Relaxed structures from a DFT study of these cases:
- imidazole adsorbed on bare Cu(111)
- the reaction imidazole → C3H3N2* + H* (by C-H scission) on bare Cu(111)
- the reaction imidazole → N2C3H3* + H* (by N-H scission) on bare Cu(111)

They can include metastable forms and reference structures, such as a clean host or a free molecule. Learned potentials proposed many of the starting structures, and made any amorphous part.

A slab (C3Cu64H4N2), relaxed in r2SCAN+rVV10 with the first 32 atoms held:
73
Lattice="10.07 0 0 -5.035 8.7209 0 0 0 25" pbc="T T F"
Cu 0 1.454 6
Cu 2.518 1.454 6
Cu 5.035 1.454 6
Cu 7.552 1.454 6
Cu -1.259 3.634 6
Cu 1.259 3.634 6
Cu 3.776 3.634 6
Cu 6.294 3.634 6
Cu -2.518 5.814 6
Cu 0 5.814 6
Cu 2.518 5.814 6
Cu 5.035 5.814 6
Cu -3.776 7.994 6
Cu -1.259 7.994 6
Cu 1.259 7.994 6
Cu 3.776 7.994 6
Cu 1.259 0.727 8.056
Cu 3.776 0.727 8.056
Cu 6.294 0.727 8.056
Cu 8.811 0.727 8.056
Cu 0 2.907 8.056
Cu 2.518 2.907 8.056
Cu 5.035 2.907 8.056
Cu 7.552 2.907 8.056
Cu -1.259 5.087 8.056
Cu 1.259 5.087 8.056
Cu 3.776 5.087 8.056
Cu 6.294 5.087 8.056
Cu -2.518 7.267 8.056
Cu 0 7.267 8.056
Cu 2.518 7.267 8.056
Cu 5.035 7.267 8.056
Cu -0.009 0.024 10.13
Cu 2.511 0.004 10.088
Cu 5.027 0.005 10.097
Cu 7.545 0.003 10.095
Cu -1.25 2.175 10.131
Cu 1.234 2.176 10.129
Cu 3.771 2.188 10.087
Cu 6.284 2.187 10.09
Cu -0.007 4.365 10.095
Cu 2.511 4.364 10.094
Cu 5.027 4.365 10.095
Cu 7.541 4.365 10.089
Cu -1.267 6.545 10.098
Cu 1.251 6.545 10.099
Cu 3.77 6.544 10.094
Cu 6.284 6.54 10.087
Cu 2.541 1.454 12.101
Cu 5.026 1.46 12.14
Cu 7.512 1.455 12.111
Cu 3.77 3.639 12.133
Cu 6.282 3.64 12.134
Cu -1.281 3.667 12.11
Cu 1.258 3.662 12.119
Cu -2.528 5.818 12.14
Cu -0.011 5.825 12.138
Cu 2.509 5.819 12.14
Cu 5.026 5.816 12.132
Cu -3.766 7.972 12.102
Cu -1.264 7.997 12.137
Cu 1.244 7.997 12.138
Cu 3.751 7.98 12.12
Cu -0.012 1.459 12.29
N 0.028 1.454 14.312
H 1.849 0.404 14.698
H 8.298 2.513 14.794
C 0.974 0.92 15.064
C -0.893 2.012 15.169
N 0.693 1.115 16.368
C -0.492 1.809 16.456
H 1.261 0.804 17.137
H -0.925 2.092 17.399

A slab (C3Cu64H4N2), relaxed in r2SCAN+rVV10 with the first 32 atoms held:
73
Lattice="10.07 0 0 -5.035 8.7209 0 0 0 25" pbc="T T F"
Cu 0 1.454 6
Cu 2.518 1.454 6
Cu 5.035 1.454 6
Cu 7.552 1.454 6
Cu -1.259 3.634 6
Cu 1.259 3.634 6
Cu 3.776 3.634 6
Cu 6.294 3.634 6
Cu -2.518 5.814 6
Cu 0 5.814 6
Cu 2.518 5.814 6
Cu 5.035 5.814 6
Cu -3.776 7.994 6
Cu -1.259 7.994 6
Cu 1.259 7.994 6
Cu 3.776 7.994 6
Cu 1.259 0.727 8.056
Cu 3.776 0.727 8.056
Cu 6.294 0.727 8.056
Cu 8.811 0.727 8.056
Cu 0 2.907 8.056
Cu 2.518 2.907 8.056
Cu 5.035 2.907 8.056
Cu 7.552 2.907 8.056
Cu -1.259 5.087 8.056
Cu 1.259 5.087 8.056
Cu 3.776 5.087 8.056
Cu 6.294 5.087 8.056
Cu -2.518 7.267 8.056
Cu 0 7.267 8.056
Cu 2.518 7.267 8.056
Cu 5.035 7.267 8.056
Cu 2.509 0.005 10.1
Cu 5.028 0.004 10.1
Cu 7.546 0 10.088
Cu 10.061 0.001 10.09
Cu -1.267 2.204 10.129
Cu 1.252 2.186 10.096
Cu 3.768 2.185 10.1
Cu 6.283 2.187 10.094
Cu -2.509 4.355 10.135
Cu -0.025 4.355 10.133
Cu 2.51 4.367 10.096
Cu 5.027 4.367 10.096
Cu -1.267 6.546 10.093
Cu 1.255 6.545 10.091
Cu 3.768 6.544 10.097
Cu 6.282 6.545 10.093
Cu 0.008 1.434 12.108
Cu 7.522 1.434 12.101
Cu 2.511 1.457 12.142
Cu 5.019 1.457 12.141
Cu 1.274 3.637 12.124
Cu 3.766 3.641 12.143
Cu 6.258 3.636 12.124
Cu -2.538 5.849 12.114
Cu 0.002 5.849 12.109
Cu 2.51 5.823 12.136
Cu 5.022 5.822 12.137
Cu -3.788 8 12.143
Cu -1.269 8.006 12.14
Cu 1.25 8 12.144
Cu 3.766 7.999 12.135
Cu -1.268 3.64 12.295
N -1.258 3.597 14.318
H 8.623 1.503 14.703
H -1.073 5.677 14.802
C -1.359 2.515 15.069
C -1.166 4.669 15.177
N -1.335 2.854 16.374
C -1.213 4.221 16.463
H 8.672 2.209 17.142
H -1.173 4.734 17.407

A slab (C3Cu64H4N2), relaxed in r2SCAN+rVV10 with the first 32 atoms held:
73
Lattice="10.07 0 0 -5.035 8.7209 0 0 0 25" pbc="T T F"
Cu 0 1.454 6
Cu 2.518 1.454 6
Cu 5.035 1.454 6
Cu 7.552 1.454 6
Cu -1.259 3.634 6
Cu 1.259 3.634 6
Cu 3.776 3.634 6
Cu 6.294 3.634 6
Cu -2.518 5.814 6
Cu 0 5.814 6
Cu 2.518 5.814 6
Cu 5.035 5.814 6
Cu -3.776 7.994 6
Cu -1.259 7.994 6
Cu 1.259 7.994 6
Cu 3.776 7.994 6
Cu 1.259 0.727 8.056
Cu 3.776 0.727 8.056
Cu 6.294 0.727 8.056
Cu 8.811 0.727 8.056
Cu 0 2.907 8.056
Cu 2.518 2.907 8.056
Cu 5.035 2.907 8.056
Cu 7.552 2.907 8.056
Cu -1.259 5.087 8.056
Cu 1.259 5.087 8.056
Cu 3.776 5.087 8.056
Cu 6.294 5.087 8.056
Cu -2.518 7.267 8.056
Cu 0 7.267 8.056
Cu 2.518 7.267 8.056
Cu 5.035 7.267 8.056
Cu 2.509 0.004 10.1
Cu 5.027 0.005 10.1
Cu 7.546 0.003 10.096
Cu 10.06 0 10.089
Cu -1.268 2.204 10.132
Cu 1.251 2.184 10.091
Cu 3.768 2.185 10.1
Cu 6.286 2.183 10.097
Cu -2.509 4.355 10.133
Cu -0.025 4.356 10.131
Cu 2.512 4.369 10.09
Cu 5.025 4.367 10.092
Cu -1.266 6.546 10.096
Cu 1.253 6.544 10.095
Cu 3.768 6.545 10.097
Cu 6.282 6.545 10.09
Cu 0.009 1.432 12.105
Cu 7.527 1.44 12.124
Cu 2.511 1.456 12.141
Cu 5.019 1.457 12.141
Cu 1.281 3.634 12.107
Cu 3.766 3.641 12.145
Cu 6.253 3.636 12.114
Cu -2.541 5.849 12.109
Cu -0.001 5.843 12.121
Cu 2.51 5.82 12.136
Cu 5.023 5.821 12.136
Cu -3.788 7.999 12.144
Cu -1.27 8.006 12.141
Cu 1.249 7.999 12.143
Cu 3.766 7.996 12.136
Cu -1.271 3.638 12.293
N -1.211 3.674 14.315
H 0.604 2.618 14.714
H 7.087 4.786 14.783
C -0.253 3.169 15.072
C -2.103 4.292 15.163
N -0.498 3.441 16.37
C -1.669 4.156 16.449
H 0.09 3.17 17.139
H -2.076 4.492 17.386

A slab (C3Cu64H4N2), relaxed in r2SCAN+rVV10 with the first 32 atoms held:
73
Lattice="10.07 0 0 -5.035 8.7209 0 0 0 25" pbc="T T F"
Cu 0 1.454 6
Cu 2.518 1.454 6
Cu 5.035 1.454 6
Cu 7.552 1.454 6
Cu -1.259 3.634 6
Cu 1.259 3.634 6
Cu 3.776 3.634 6
Cu 6.294 3.634 6
Cu -2.518 5.814 6
Cu 0 5.814 6
Cu 2.518 5.814 6
Cu 5.035 5.814 6
Cu -3.776 7.994 6
Cu -1.259 7.994 6
Cu 1.259 7.994 6
Cu 3.776 7.994 6
Cu 1.259 0.727 8.056
Cu 3.776 0.727 8.056
Cu 6.294 0.727 8.056
Cu 8.811 0.727 8.056
Cu 0 2.907 8.056
Cu 2.518 2.907 8.056
Cu 5.035 2.907 8.056
Cu 7.552 2.907 8.056
Cu -1.259 5.087 8.056
Cu 1.259 5.087 8.056
Cu 3.776 5.087 8.056
Cu 6.294 5.087 8.056
Cu -2.518 7.267 8.056
Cu 0 7.267 8.056
Cu 2.518 7.267 8.056
Cu 5.035 7.267 8.056
Cu -0.008 0.024 10.133
Cu 2.511 0.005 10.097
Cu 5.027 0.005 10.1
Cu 7.543 0.005 10.096
Cu -1.251 2.175 10.131
Cu 1.234 2.174 10.132
Cu 3.768 2.186 10.096
Cu 6.285 2.187 10.096
Cu -0.008 4.366 10.09
Cu 2.514 4.365 10.09
Cu 5.027 4.365 10.097
Cu 7.539 4.366 10.089
Cu -1.267 6.545 10.1
Cu 1.251 6.545 10.1
Cu 3.77 6.542 10.091
Cu 6.284 6.543 10.091
Cu 2.532 1.456 12.125
Cu 5.025 1.461 12.143
Cu 7.517 1.455 12.122
Cu 3.769 3.641 12.137
Cu 6.282 3.642 12.137
Cu -1.282 3.671 12.103
Cu 1.261 3.669 12.106
Cu -2.529 5.819 12.143
Cu -0.01 5.825 12.141
Cu 2.509 5.819 12.143
Cu 5.025 5.817 12.136
Cu -3.768 7.975 12.113
Cu -1.264 7.997 12.141
Cu 1.244 7.997 12.141
Cu 3.748 7.976 12.111
Cu -0.009 1.459 12.295
N -0.037 1.489 14.317
H -0.109 3.589 14.712
H 5.027 8.12 14.791
C -0.1 2.571 15.073
C -0.051 0.408 15.17
N -0.155 2.223 16.375
C -0.124 0.851 16.457
H -0.212 2.867 17.145
H -0.158 0.331 17.398

A slab (C3Cu64H4N2), relaxed in r2SCAN+rVV10 with the first 32 atoms held:
73
Lattice="10.07 0 0 -5.035 8.7209 0 0 0 25" pbc="T T F"
Cu 0 1.454 6
Cu 2.518 1.454 6
Cu 5.035 1.454 6
Cu 7.552 1.454 6
Cu -1.259 3.634 6
Cu 1.259 3.634 6
Cu 3.776 3.634 6
Cu 6.294 3.634 6
Cu -2.518 5.814 6
Cu 0 5.814 6
Cu 2.518 5.814 6
Cu 5.035 5.814 6
Cu -3.776 7.994 6
Cu -1.259 7.994 6
Cu 1.259 7.994 6
Cu 3.776 7.994 6
Cu 1.259 0.727 8.056
Cu 3.776 0.727 8.056
Cu 6.294 0.727 8.056
Cu 8.811 0.727 8.056
Cu 0 2.907 8.056
Cu 2.518 2.907 8.056
Cu 5.035 2.907 8.056
Cu 7.552 2.907 8.056
Cu -1.259 5.087 8.056
Cu 1.259 5.087 8.056
Cu 3.776 5.087 8.056
Cu 6.294 5.087 8.056
Cu -2.518 7.267 8.056
Cu 0 7.267 8.056
Cu 2.518 7.267 8.056
Cu 5.035 7.267 8.056
Cu -0.009 0.025 10.13
Cu 2.512 0.006 10.091
Cu 5.028 0.005 10.1
Cu 7.545 0.005 10.099
Cu -1.25 2.174 10.134
Cu 1.235 2.176 10.133
Cu 3.77 2.187 10.094
Cu 6.286 2.187 10.096
Cu -0.007 4.366 10.093
Cu 2.512 4.365 10.095
Cu 5.027 4.364 10.098
Cu 7.54 4.365 10.089
Cu -1.267 6.545 10.1
Cu 1.252 6.546 10.101
Cu 3.77 6.544 10.095
Cu 6.284 6.539 10.085
Cu 2.536 1.453 12.116
Cu 5.025 1.46 12.144
Cu 7.517 1.458 12.125
Cu 3.769 3.64 12.136
Cu 6.282 3.642 12.138
Cu -1.283 3.67 12.103
Cu 1.258 3.667 12.118
Cu -2.529 5.819 12.144
Cu -0.01 5.826 12.141
Cu 2.51 5.82 12.143
Cu 5.027 5.817 12.137
Cu -3.765 7.97 12.092
Cu -1.264 7.996 12.141
Cu 1.245 7.998 12.141
Cu 3.754 7.981 12.123
Cu -0.012 1.46 12.298
N 0.083 1.482 14.322
H -3.825 8.429 14.717
H -0.939 3.307 14.795
C 0.72 0.601 15.073
C -0.383 2.462 15.169
N 0.68 0.981 16.366
C -0.017 2.163 16.448
H 1.1 0.481 17.131
H -0.18 2.67 17.383

A slab (C3Cu64H4N2), relaxed in r2SCAN+rVV10 with the first 32 atoms held:
73
Lattice="10.07 0 0 -5.035 8.7209 0 0 0 25" pbc="T T F"
Cu 0 1.454 6
Cu 2.518 1.454 6
Cu 5.035 1.454 6
Cu 7.552 1.454 6
Cu -1.259 3.634 6
Cu 1.259 3.634 6
Cu 3.776 3.634 6
Cu 6.294 3.634 6
Cu -2.518 5.814 6
Cu 0 5.814 6
Cu 2.518 5.814 6
Cu 5.035 5.814 6
Cu -3.776 7.994 6
Cu -1.259 7.994 6
Cu 1.259 7.994 6
Cu 3.776 7.994 6
Cu 1.259 0.727 8.056
Cu 3.776 0.727 8.056
Cu 6.294 0.727 8.056
Cu 8.811 0.727 8.056
Cu 0 2.907 8.056
Cu 2.518 2.907 8.056
Cu 5.035 2.907 8.056
Cu 7.552 2.907 8.056
Cu -1.259 5.087 8.056
Cu 1.259 5.087 8.056
Cu 3.776 5.087 8.056
Cu 6.294 5.087 8.056
Cu -2.518 7.267 8.056
Cu 0 7.267 8.056
Cu 2.518 7.267 8.056
Cu 5.035 7.267 8.056
Cu 2.51 0.006 10.096
Cu 5.027 0.006 10.095
Cu 1.254 2.184 10.093
Cu 3.768 2.183 10.097
Cu 6.281 2.184 10.091
Cu 8.804 2.184 10.093
Cu -0.007 4.363 10.1
Cu 2.511 4.36 10.09
Cu 5.026 4.359 10.088
Cu 7.544 4.364 10.1
Cu -1.267 6.544 10.1
Cu 1.249 6.545 10.096
Cu 6.289 6.546 10.094
Cu 3.769 6.563 10.129
Cu 2.526 8.714 10.134
Cu 5.011 8.715 10.134
Cu 0 1.485 12.115
Cu 2.509 1.46 12.136
Cu 5.022 1.461 12.137
Cu 7.53 1.488 12.108
Cu -1.269 3.644 12.141
Cu 1.251 3.638 12.143
Cu 3.767 3.636 12.135
Cu 6.282 3.637 12.144
Cu -2.522 5.816 12.141
Cu -0.015 5.815 12.139
Cu 2.491 5.795 12.108
Cu 5.047 5.792 12.101
Cu -3.761 7.995 12.124
Cu -1.269 8 12.143
Cu 1.223 7.996 12.123
Cu 3.766 8 12.294
N 3.743 7.958 14.316
H 3.943 5.863 14.696
H 8.547 1.311 14.806
C 3.827 6.872 15.064
C 8.635 0.302 15.177
N 3.741 7.201 16.369
C 3.597 8.566 16.462
H 3.776 6.551 17.135
H 8.542 0.35 17.407

A slab (C3Cu64H4N2), relaxed in r2SCAN+rVV10 with the first 32 atoms held:
73
Lattice="10.07 0 0 -5.035 8.7209 0 0 0 25" pbc="T T F"
Cu 0 1.454 6
Cu 2.518 1.454 6
Cu 5.035 1.454 6
Cu 7.552 1.454 6
Cu -1.259 3.634 6
Cu 1.259 3.634 6
Cu 3.776 3.634 6
Cu 6.294 3.634 6
Cu -2.518 5.814 6
Cu 0 5.814 6
Cu 2.518 5.814 6
Cu 5.035 5.814 6
Cu -3.776 7.994 6
Cu -1.259 7.994 6
Cu 1.259 7.994 6
Cu 3.776 7.994 6
Cu 1.259 0.727 8.056
Cu 3.776 0.727 8.056
Cu 6.294 0.727 8.056
Cu 8.811 0.727 8.056
Cu 0 2.907 8.056
Cu 2.518 2.907 8.056
Cu 5.035 2.907 8.056
Cu 7.552 2.907 8.056
Cu -1.259 5.087 8.056
Cu 1.259 5.087 8.056
Cu 3.776 5.087 8.056
Cu 6.294 5.087 8.056
Cu -2.518 7.267 8.056
Cu 0 7.267 8.056
Cu 2.518 7.267 8.056
Cu 5.035 7.267 8.056
Cu 5.038 0.003 10.083
Cu 7.552 0.017 10.101
Cu 10.06 0.012 10.109
Cu 1.237 2.179 10.11
Cu 3.771 2.179 10.089
Cu 6.297 2.201 10.133
Cu 8.801 2.187 10.069
Cu -0.019 4.36 10.107
Cu 2.508 4.368 10.09
Cu 5.026 4.361 10.078
Cu -1.276 6.538 10.119
Cu 3.79 6.532 10.116
Cu 6.292 6.522 10.137
Cu 1.258 6.553 10.079
Cu -2.523 8.718 10.095
Cu 7.539 4.369 10.152
Cu 5.018 1.44 12.126
Cu 2.498 1.451 12.136
Cu 1.262 3.644 12.138
Cu 3.709 3.601 12.102
Cu 0.048 5.826 12.116
Cu 2.491 5.82 12.13
Cu -3.788 8.024 12.109
Cu -1.236 8.039 12.119
Cu 1.264 8.009 12.128
Cu 3.767 7.976 12.124
Cu -0.02 1.455 12.193
Cu 7.549 1.46 12.179
Cu -1.238 3.613 12.16
Cu 6.2 3.616 12.184
Cu 4.964 5.777 12.196
Cu -2.391 5.886 12.221
H 8.79 2.193 13.14
C 5.837 4.86 13.778
N -3.042 5.464 14.032
N 5.316 4.522 15
H 4.432 4.053 15.117
C -2.832 5.497 15.375
H -1.945 5.929 15.809
C 6.167 4.907 15.996
H 5.953 4.737 17.037

A slab (C3Cu64H4N2), relaxed in r2SCAN+rVV10 with the first 32 atoms held:
73
Lattice="10.07 0 0 -5.035 8.7209 0 0 0 25" pbc="T T F"
Cu 0 1.454 6
Cu 2.518 1.454 6
Cu 5.035 1.454 6
Cu 7.552 1.454 6
Cu -1.259 3.634 6
Cu 1.259 3.634 6
Cu 3.776 3.634 6
Cu 6.294 3.634 6
Cu -2.518 5.814 6
Cu 0 5.814 6
Cu 2.518 5.814 6
Cu 5.035 5.814 6
Cu -3.776 7.994 6
Cu -1.259 7.994 6
Cu 1.259 7.994 6
Cu 3.776 7.994 6
Cu 1.259 0.727 8.056
Cu 3.776 0.727 8.056
Cu 6.294 0.727 8.056
Cu 8.811 0.727 8.056
Cu 0 2.907 8.056
Cu 2.518 2.907 8.056
Cu 5.035 2.907 8.056
Cu 7.552 2.907 8.056
Cu -1.259 5.087 8.056
Cu 1.259 5.087 8.056
Cu 3.776 5.087 8.056
Cu 6.294 5.087 8.056
Cu -2.518 7.267 8.056
Cu 0 7.267 8.056
Cu 2.518 7.267 8.056
Cu 5.035 7.267 8.056
Cu 7.551 0 10.078
Cu -1.253 2.175 10.069
Cu 1.26 2.178 10.076
Cu 3.765 2.192 10.08
Cu 6.288 2.188 10.083
Cu 0.007 4.347 10.099
Cu -2.523 4.371 10.081
Cu 2.506 4.395 10.13
Cu 5.009 4.361 10.114
Cu 3.743 6.535 10.135
Cu 6.284 6.55 10.084
Cu -1.256 6.557 10.13
Cu -5.025 8.718 10.079
Cu -0.017 8.719 10.109
Cu 2.542 0.011 10.17
Cu 1.239 6.53 10.157
Cu -0.012 1.446 12.109
Cu 5.036 1.513 12.085
Cu 7.554 1.482 12.1
Cu -1.307 3.579 12.084
Cu 1.257 3.596 12.146
Cu 6.274 3.65 12.127
Cu -0.092 5.686 12.136
Cu -2.578 5.81 12.098
Cu 5.026 5.83 12.137
Cu -3.776 8.002 12.136
Cu 3.813 8.032 12.105
Cu 1.29 8.076 12.076
Cu 2.514 1.473 12.189
Cu 3.765 3.662 12.184
Cu 2.519 5.889 12.327
Cu -1.243 8.031 12.305
H 2.514 2.933 13.126
N 1.65 6.391 14.237
N -0.344 7.536 14.224
C 1.019 7.602 14.179
C 0.615 5.492 14.34
C -0.601 6.191 14.333
H 1.555 8.536 14.318
H 0.799 4.445 14.537
H -1.601 5.822 14.518
